Relaxed structures from a DFT study of amorphous Rh35Si65; melt-quenched

They can include metastable forms, forms that only their symmetry keeps from distorting, and reference structures, such as a clean host or a free molecule. Many lattices were held, and may come from another functional. Learned potentials proposed many of the starting structures, and made any amorphous part.

A cell of the glass (49 Rh and 91 Si atoms), relaxed in PBEsol with its volume free:
140
Lattice="12.7259 0 0 0 12.7259 0 0 0 12.7259" pbc="T T T"
Si 11.416 4.075 0.046
Si 9.119 5.522 0.032
Si 1.437 3.625 0.095
Si 3.036 9.293 0.117
Si 11.599 1.673 0.172
Si 12.322 9.79 0.24
Rh 8.75 11.724 0.208
Rh 1.232 0.954 0.524
Si 4.138 4.366 0.488
Si 6.433 12.063 0.767
Si 4.795 1.751 1.083
Rh 7.213 1.618 1.241
Rh 9.576 7.663 1.181
Si 11.883 7.613 1.259
Si 5.975 7.371 1.359
Si 8.399 9.77 1.448
Rh 2.279 5.231 1.788
Si 10.629 11.288 1.833
Rh 9.96 0.876 1.927
Rh 7.648 5.733 1.853
Si 4.528 10.652 1.942
Rh 0.114 3.153 1.976
Rh 10.429 4.987 1.973
Si 3.326 7.472 2.049
Rh 0.329 11.327 2.01
Si 3.013 0.512 2.131
Si 5.619 4.675 2.395
Si 12.711 5.55 2.424
Si 2.13 9.648 2.379
Si 12.353 0.813 2.534
Si 8.129 3.523 2.513
Si 2.237 2.618 2.933
Rh 5.576 12.599 2.947
Rh 1.039 7.545 2.983
Rh 7.239 8.511 3.02
Si 10.586 2.837 3.142
Si 12.271 9.358 3.066
Si 7.856 0.413 3.207
Si 5.847 2.47 3.249
Si 9.347 6.922 3.373
Rh 9.917 9.42 3.372
Rh 5.034 6.727 3.587
Si 4.992 9.127 3.715
Rh 3.044 11.526 3.718
Si 7.213 10.809 3.758
Rh 3.814 4.153 3.888
Si 9.661 11.802 4.041
Si 2.67 6.258 4.196
Rh 11.965 4.381 4.345
Si 0.762 11.861 4.417
Rh 0.466 1.907 4.594
Rh 9.41 1.436 4.736
Si 2.615 0.921 4.825
Rh 7.66 5.869 4.773
Si 1.622 4.092 4.905
Si 7.874 3.306 4.979
Si 0.328 6.431 5.09
Si 11.499 0.295 5.232
Rh 6.499 1.211 5.174
Si 8.132 8.209 5.234
Si 10.046 5.519 5.311
Si 4.798 12.151 5.345
Si 5.35 5.16 5.415
Si 11.213 9.493 5.395
Si 4.475 2.543 5.534
Si 3.861 7.565 5.715
Rh 8.736 10.422 5.696
Si 10.641 3.135 5.889
Rh 4.269 9.853 5.899
Si 11.065 7.375 6.345
Si 6.418 10.376 6.637
Rh 12.565 11.141 6.597
Si 7.71 12.468 6.677
Rh 0.51 3.865 6.93
Si 2.208 10.674 6.889
Si 0.147 1.577 6.973
Rh 6.993 4.326 6.993
Si 7.007 6.66 6.962
Si 2.335 5.62 7.058
Rh 10.036 12.699 7.136
Si 3.53 0.883 7.204
Si 6.849 1.984 7.366
Rh 4.654 6.089 7.432
Rh 0.303 6.699 7.497
Si 10.456 10.311 7.531
Si 9.294 4.575 7.627
Si 0.733 9.011 7.613
Si 5.225 8.436 7.688
Rh 7.753 8.681 7.735
Rh 4.714 2.819 7.999
Rh 10.88 2.706 8.202
Si 2.176 2.75 8.224
Si 9.687 7.151 8.236
Rh 3.987 11.555 8.212
Rh 1.544 0.253 8.393
Si 8.809 1.552 8.622
Si 11.88 12.707 8.572
Rh 6.704 11.42 8.731
Si 12.017 4.779 8.796
Si 9.005 11.552 9.072
Si 5.369 0.59 9.246
Si 7.034 3.951 9.322
Si 4.09 5.196 9.521
Si 1.321 6.343 9.579
Si 12.246 9.153 9.579
Rh 9.92 9.333 9.57
Rh 4.951 7.632 9.882
Si 4.929 10.098 9.87
Rh 11.411 6.85 9.961
Si 7.519 7.971 9.972
Si 2.706 11.329 10.202
Si 2.249 3.893 10.298
Si 9.202 5.561 10.293
Si 4.986 2.903 10.379
Si 1.927 1.176 10.523
Rh 9.025 3.167 10.489
Si 6.464 5.88 10.464
Rh 8.053 0.434 10.562
Si 11.493 2.923 10.592
Si 2.762 7.873 10.637
Rh 12.366 0.678 10.75
Rh 0.231 4.82 11.078
Si 6.941 11.1 11.147
Si 10.257 12.508 11.092
Rh 1.249 9.634 11.194
Si 9.9 7.582 11.582
Rh 5.596 0.865 11.679
Si 7.016 2.85 11.783
Si 0.092 7.545 11.774
Si 10.326 10.253 11.779
Rh 8.184 9.165 11.868
Rh 3.312 2.47 11.964
Si 5.76 8.706 11.965
Si 0.687 11.753 12.09
Si 3.319 0.016 12.21
Rh 4.751 10.871 12.297
Si 9.1 1.59 12.459
Si 1.803 6.159 12.452
Si 6.375 5.077 12.639
Rh 4.069 6.937 12.573

A cell of the glass (49 Rh and 91 Si atoms), relaxed in PBEsol with its volume free:
140
Lattice="12.725 0 0 0 12.725 0 0 0 12.725" pbc="T T T"
Rh 7.694 5.353 0.136
Si 8.702 1.179 0.239
Rh 5.019 1.831 0.411
Si 1.83 7.312 0.384
Si 6.642 12.582 0.403
Si 3.779 5.695 0.541
Rh 9.835 9.59 0.474
Si 11.942 8.513 0.601
Si 5.426 9.065 0.582
Si 12.679 11.5 0.57
Rh 0.695 2.403 0.719
Si 6.021 6.854 0.749
Si 5.721 4.17 0.922
Si 3.674 12.599 0.928
Si 0.121 4.876 1.034
Si 9.244 7.281 0.979
Rh 10.448 12.406 0.952
Rh 3.149 9.247 1.33
Si 8.577 3.639 1.546
Si 7.797 9.242 1.79
Si 3.073 2.693 1.857
Rh 11.016 3.648 1.986
Rh 11.389 6.505 2.004
Si 11.804 1.342 2.143
Si 1.458 10.588 2.177
Rh 2.182 5.011 2.292
Si 6.495 1.17 2.433
Rh 0.945 8.051 2.494
Rh 7.583 6.703 2.647
Si 10.417 10.354 2.62
Rh 6.734 11.522 2.619
Si 8.875 0.292 2.767
Rh 4.861 5.764 2.773
Si 4.89 9.771 2.918
Rh 5.199 2.951 3.013
Si 0.642 3.281 2.966
Rh 1.576 1.114 3.069
Si 9.594 5.431 3.14
Rh 3.499 11.622 3.104
Rh 12.213 11.955 3.066
Si 3.2 7.756 3.363
Rh 8.114 2.505 3.591
Si 6.849 4.697 3.816
Si 12.498 9.753 3.764
Si 0.165 6.386 3.907
Si 10.846 8.014 3.855
Si 3.763 1.262 4.021
Si 8.64 10.85 4.038
Rh 6.94 9.183 4.05
Si 11.295 3.907 4.42
Si 3.112 5.4 4.445
Si 5.509 7.304 4.361
Si 1.537 11.93 4.538
Si 5.474 12.208 4.486
Si 10.769 0.137 4.703
Si 8.374 7.494 4.807
Rh 0.846 4.407 4.998
Si 1.253 2.005 5.237
Rh 4.319 9.315 5.178
Si 9.873 2.251 5.32
Si 5.273 3.07 5.401
Rh 0.059 8.34 5.554
Si 7.368 1.615 5.682
Si 9.603 5.154 5.675
Rh 5.171 5.376 5.837
Rh 12.164 11.125 5.768
Si 2.399 8.051 5.909
Rh 7.576 3.986 5.977
Rh 10.261 7.4 6.143
Si 9.679 11.217 6.146
Si 6.763 10.266 6.193
Si 3.409 1.686 6.464
Si 0.291 6.216 6.489
Rh 6.402 7.879 6.493
Si 0.03 0.55 6.639
Si 4.269 11.228 6.738
Rh 6.266 12.569 6.708
Rh 2.594 5.727 6.754
Rh 1.946 11.83 6.902
Si 11.05 9.413 7.116
Si 1.553 3.465 7.226
Si 6.944 5.773 7.436
Si 0.904 9.755 7.369
Si 8.618 0.225 7.454
Si 4.02 3.933 7.468
Rh 9.273 2.534 7.618
Si 4.297 7.218 7.589
Si 8.62 8.109 7.642
Si 11.113 5.939 7.783
Rh 3.226 9.381 7.839
Rh 8.261 10.6 8.053
Si 11.136 1.173 8.162
Si 7.074 3.304 8.223
Rh 3.942 0.416 8.336
Si 11.24 3.727 8.375
Si 1.652 0.48 8.844
Si 6.069 1.242 8.785
Si 1.528 6.227 8.784
Si 6.573 8.871 8.751
Rh 5.547 10.951 8.924
Rh 0.378 2.428 9.103
Si 10.068 9.901 9.448
Si 12.478 9.535 9.484
Si 3.239 11.142 9.48
Rh 9.796 12.405 9.55
Si 9.052 3.988 9.69
Rh 6.928 5.129 9.744
Si 8.697 6.799 9.698
Si 4.717 4.223 9.757
Si 5.095 6.69 9.763
Si 12.366 7.257 9.82
Si 2.44 8.355 9.885
Si 0.428 4.64 10.219
Rh 10.762 5.481 10.166
Si 7.428 11.759 10.177
Si 8.853 1.668 10.257
Si 11.815 0.611 10.463
Si 4.124 1.292 10.624
Si 2.99 5.83 10.578
Si 1.162 11.623 10.781
Si 5.355 9.685 10.859
Rh 6.774 7.773 11.003
Rh 6.714 1.2 11.074
Si 1.674 2.382 11.129
Si 8.908 8.741 11.219
Rh 11.595 10.974 11.204
Si 7.057 3.496 11.488
Rh 4.899 11.976 11.62
Rh 3.981 7.757 11.726
Rh 1.046 9.268 11.671
Si 3.907 3.474 11.845
Si 9.289 11.546 11.815
Si 3.145 10.38 11.988
Rh 9.53 3.299 12.094
Rh 12.545 6.565 12.06
Rh 1.841 4.584 12.172
Si 11.324 1.768 12.448
Rh 7.188 10.339 12.386
Si 10.422 5.476 12.602
Si 1.617 0.359 12.679

A cell of the glass (49 Rh and 91 Si atoms), relaxed in PBEsol with its volume free:
140
Lattice="12.7787 0 0 0 12.7787 0 0 0 12.7787" pbc="T T T"
Si 7.444 6.514 0.003
Si 9.662 10.389 0.135
Rh 12.055 11.241 0.117
Rh 8.016 12.076 0.122
Rh 4.424 9.986 0.503
Si 2.949 11.905 0.684
Si 5.979 2.745 0.85
Si 12.033 5.234 0.795
Si 12.418 9.067 0.915
Si 3.521 5.034 0.959
Si 5.894 5.092 1.13
Rh 9.775 6.179 1.117
Si 6.632 9.014 1.108
Si 3.007 2.701 1.212
Rh 2.848 7.398 1.217
Rh 4.531 0.881 1.381
Si 12.228 2.925 1.427
Si 0.83 0.017 1.498
Si 10.193 8.474 1.553
Si 8.753 2.958 1.75
Si 9.336 0.612 1.831
Si 6.416 11.727 1.899
Si 0.483 6.865 2.072
Si 2.586 9.641 2.09
Rh 7.149 1.278 2.31
Si 7.916 7.267 2.312
Rh 8.434 10.018 2.267
Si 4.7 7.642 2.79
Si 12.378 11.091 2.772
Si 1.249 2.587 2.923
Rh 5.633 9.826 3.123
Si 10.651 2.851 3.246
Si 2.394 6.024 3.167
Si 10.115 11.692 3.213
Si 3.604 3.914 3.256
Rh 12.072 8.54 3.303
Si 3.259 0.778 3.435
Si 6.82 3.391 3.398
Rh 6.26 5.853 3.376
Si 10.545 6.568 3.351
Rh 8.931 4.579 3.491
Rh 0.919 0.413 3.873
Rh 5.348 12.581 3.887
Si 9.79 8.966 3.966
Rh 1.496 10.356 4.043
Si 3.765 10.907 4.075
Si 11.355 0.826 4.215
Si 7.656 0.045 4.43
Si 0.711 4.413 4.46
Rh 8.456 7.163 4.621
Si 11.057 4.706 4.82
Si 1.072 8.217 4.819
Si 4.304 6.235 4.894
Rh 2.623 2.516 5.035
Rh 5.167 3.867 5.038
Si 7.09 9.162 4.954
Rh 8.845 10.818 5.045
Si 4.678 8.746 5.165
Si 7.417 5.066 5.425
Si 4.829 1.545 5.484
Rh 2.027 6.233 5.52
Si 11.545 9.077 5.663
Si 1.598 11.965 5.896
Rh 6.177 7.043 6.051
Rh 9.118 3.549 6.243
Si 5.255 11.891 6.2
Si 9.842 12.555 6.264
Rh 12.147 0.368 6.403
Si 8.123 1.401 6.37
Si 9.827 7.007 6.435
Rh 3.367 10.283 6.41
Si 3.333 4.369 6.665
Si 1.28 1.628 6.82
Si 11.608 2.701 6.83
Si 6.567 3.222 6.84
Rh 0.93 3.978 6.808
Rh 0.719 9.758 6.757
Rh 3.358 0.477 7.122
Si 0.364 6.285 7.125
Si 2.505 8.09 7.065
Rh 11.066 5.201 7.158
Rh 6.121 9.798 7.18
Si 8.432 10.622 7.435
Rh 10.914 10.648 7.403
Rh 6.049 0.963 7.576
Rh 11.638 7.913 7.79
Si 4.852 6.342 7.888
Si 7.296 7.837 7.862
Si 0.311 11.716 8.124
Si 8.203 4.649 8.183
Si 9.725 2.651 8.404
Rh 8.701 0.328 8.499
Si 11.051 0.128 8.61
Rh 9.182 6.811 8.721
Si 3.528 9.859 8.733
Si 6.766 11.732 8.699
Si 4.285 2.19 8.865
Si 9.709 9.168 8.888
Rh 1.919 2.339 9.047
Si 1.306 4.845 9.048
Rh 3.696 4.594 9.07
Si 4.122 12.258 9.07
Rh 6.401 3.311 9.248
Rh 12.03 3.516 9.159
Si 12.482 9.612 9.159
Rh 3.264 7.472 9.285
Si 0.731 7.219 9.424
Si 5.49 8.411 9.406
Si 1.884 12.72 9.472
Si 11.002 5.597 9.599
Si 12.742 1.379 10.015
Si 5.716 5.257 10.145
Si 7.348 6.898 10.212
Si 1.815 9.338 10.236
Rh 5.398 10.659 10.226
Rh 5.614 0.677 10.422
Si 8.646 3.554 10.447
Rh 10.358 1.605 10.497
Si 8.189 0.574 10.903
Rh 9.15 8.697 11.082
Rh 0.033 5.608 11.16
Si 11.365 9.624 11.226
Si 2.344 4.668 11.252
Rh 9.196 5.81 11.263
Si 7.534 10.352 11.296
Si 6.737 2.498 11.448
Si 1.878 2.356 11.613
Si 11.735 3.367 11.612
Si 3.727 8.318 11.727
Rh 6.232 8.334 11.72
Si 1.269 12.033 11.692
Rh 4.208 6.032 11.757
Si 3.768 0.938 11.885
Si 11.036 7.264 12.071
Si 5.598 11.895 12.331
Rh 12.612 1.27 12.438
Si 10.374 0.182 12.506
Si 0.944 7.349 12.461
Rh 1.745 9.661 12.557
Si 9.722 4.032 12.721
